Relaxed point defects in Zn3SSe2 (P3m1)

Each is one defect in a periodic cell, named by the atoms that it adds and removes. Nearby atoms may have rearranged, and its site needn't be the most stable one. Unless it was free, the lattice is the bulk crystal's, which may come from another functional.

Li in place of one Zn atom (LiS24Se48Zn71, charge -1), relaxed in r2SCAN+rVV10:
144
Lattice="5.8863 10.1954 -9.6171 5.8863 10.1954 9.6171 11.7726 -6.7969 -9.6171" pbc="T T T"
Li 17.658 5.67 -16.312
Zn 15.723 2.257 -16.244
Se 15.69 2.273 -13.785
Se 13.733 5.657 -13.786
Se 17.655 5.666 -13.817
Zn 13.748 1.137 -12.928
Zn 11.78 4.536 -12.935
Zn 15.737 4.56 -12.939
Zn 13.745 7.924 -12.946
Zn 17.654 7.882 -12.939
Se 11.771 -2.28 -10.484
Se 13.725 1.128 -10.49
Se 11.769 4.525 -10.493
Se 15.69 4.529 -10.489
Se 9.813 7.932 -10.494
Se 13.733 7.929 -10.499
Se 17.657 7.935 -10.489
Se 19.619 11.336 -10.491
Zn 11.772 -0.019 -9.623
Zn 9.812 3.39 -9.63
Zn 13.736 3.394 -9.632
Zn 17.659 3.403 -9.64
Zn 7.848 6.793 -9.639
Zn 11.776 6.794 -9.633
Zn 15.7 6.796 -9.636
Zn 19.617 6.795 -9.64
Zn 5.886 10.173 -9.604
Zn 9.793 10.205 -9.627
Zn 13.739 10.194 -9.633
Zn 17.663 10.196 -9.631
S 9.744 -3.36 -7.325
S 7.831 0.02 -7.313
S 11.771 -0.004 -7.305
S 9.814 3.39 -7.308
S 13.732 3.397 -7.307
S 7.861 6.772 -7.319
S 11.776 6.795 -7.31
S 15.699 6.795 -7.308
S 19.617 6.794 -7.313
S 5.884 10.121 -7.322
S 9.803 10.2 -7.31
S 13.737 10.192 -7.309
S 17.659 10.198 -7.306
S 15.705 13.593 -7.308
S 19.623 13.597 -7.305
Zn 9.789 -1.154 -6.627
Zn 13.756 -1.151 -6.628
Zn 11.775 2.247 -6.61
Zn 7.841 2.272 -6.616
Zn 15.701 2.268 -6.614
Zn 5.887 5.666 -6.622
Zn 9.815 5.655 -6.614
Zn 13.738 5.66 -6.609
Zn 17.662 5.662 -6.607
Zn 7.816 9.054 -6.628
Zn 11.755 9.072 -6.624
Zn 15.701 9.061 -6.608
Zn 19.621 9.057 -6.613
Zn 9.803 12.492 -6.628
Zn 13.745 12.461 -6.613
Zn 17.676 12.468 -6.609
Se 5.886 -1.133 -4.167
Se 9.815 -1.129 -4.168
Se 13.724 -1.132 -4.168
Se 3.923 2.266 -4.172
Se 7.848 2.271 -4.168
Se 11.774 2.265 -4.161
Se 15.696 2.267 -4.168
Se 5.894 5.673 -4.175
Se 9.817 5.666 -4.166
Se 13.741 5.661 -4.165
Se 17.659 5.663 -4.163
Se 7.854 9.071 -4.169
Se 11.77 9.064 -4.177
Se 15.702 9.057 -4.164
Se 19.618 9.06 -4.168
Se 9.806 12.451 -4.169
Se 13.737 12.453 -4.165
Se 17.66 12.458 -4.161
Se 11.768 15.848 -4.174
Se 15.692 15.855 -4.168
Zn 5.887 1.134 -3.314
Zn 9.81 1.125 -3.317
Zn 13.737 1.119 -3.312
Zn 3.935 4.539 -3.324
Zn 7.852 4.537 -3.315
Zn 11.776 4.531 -3.313
Zn 15.702 4.527 -3.293
Zn 9.803 7.939 -3.316
Zn 13.729 7.933 -3.323
Zn 17.665 7.926 -3.292
Zn 5.889 7.95 -3.327
Zn 11.762 11.331 -3.316
Zn 15.7 11.325 -3.311
Zn 7.801 11.356 -3.324
Zn 9.794 14.715 -3.328
Zn 13.732 14.722 -3.315
Se 1.95 1.139 -0.874
Se 5.884 1.127 -0.877
Se 9.813 1.137 -0.875
Se 3.938 4.538 -0.897
Se 7.856 4.534 -0.879
Se 11.779 4.529 -0.876
Se 15.707 4.538 -0.868
Se 5.888 7.933 -0.885
Se 9.812 7.929 -0.879
Se 13.72 7.937 -0.896
Se 7.851 11.326 -0.875
Se 11.773 11.325 -0.879
Se 15.701 11.322 -0.875
Se 9.808 14.723 -0.886
Se 13.735 14.718 -0.879
Se 11.772 18.109 -0.897
Zn 1.982 3.41 0.012
Zn 5.889 3.4 -0.022
Zn 9.818 3.401 -0.013
Zn 13.75 3.407 -0.007
Zn 3.926 6.799 -0.024
Zn 7.848 6.802 -0.023
Zn 11.775 6.797 -0.015
Zn 15.674 6.81 0.01
Zn 9.809 10.196 -0.021
Zn 13.736 10.193 -0.015
Zn 11.767 13.592 -0.023
Zn 9.809 16.989 -0.024
S 2.027 3.438 2.294
S 5.914 3.4 2.298
S 3.939 6.816 2.298
S 7.845 6.801 2.3
S 11.747 6.801 2.304
S 5.887 10.2 2.304
S 9.807 10.197 2.302
S 11.766 13.595 2.3
S 9.8 16.97 2.298
Zn 5.886 5.662 2.995
Zn 9.802 5.666 3
Zn 13.744 5.693 2.99
Zn 7.848 9.065 2.999
Zn 11.77 9.064 3
Zn 9.808 12.461 2.998
Se 7.847 9.061 5.446
Zn 5.885 7.918 6.294
Zn 9.811 7.929 6.303
Zn 7.851 11.327 6.317
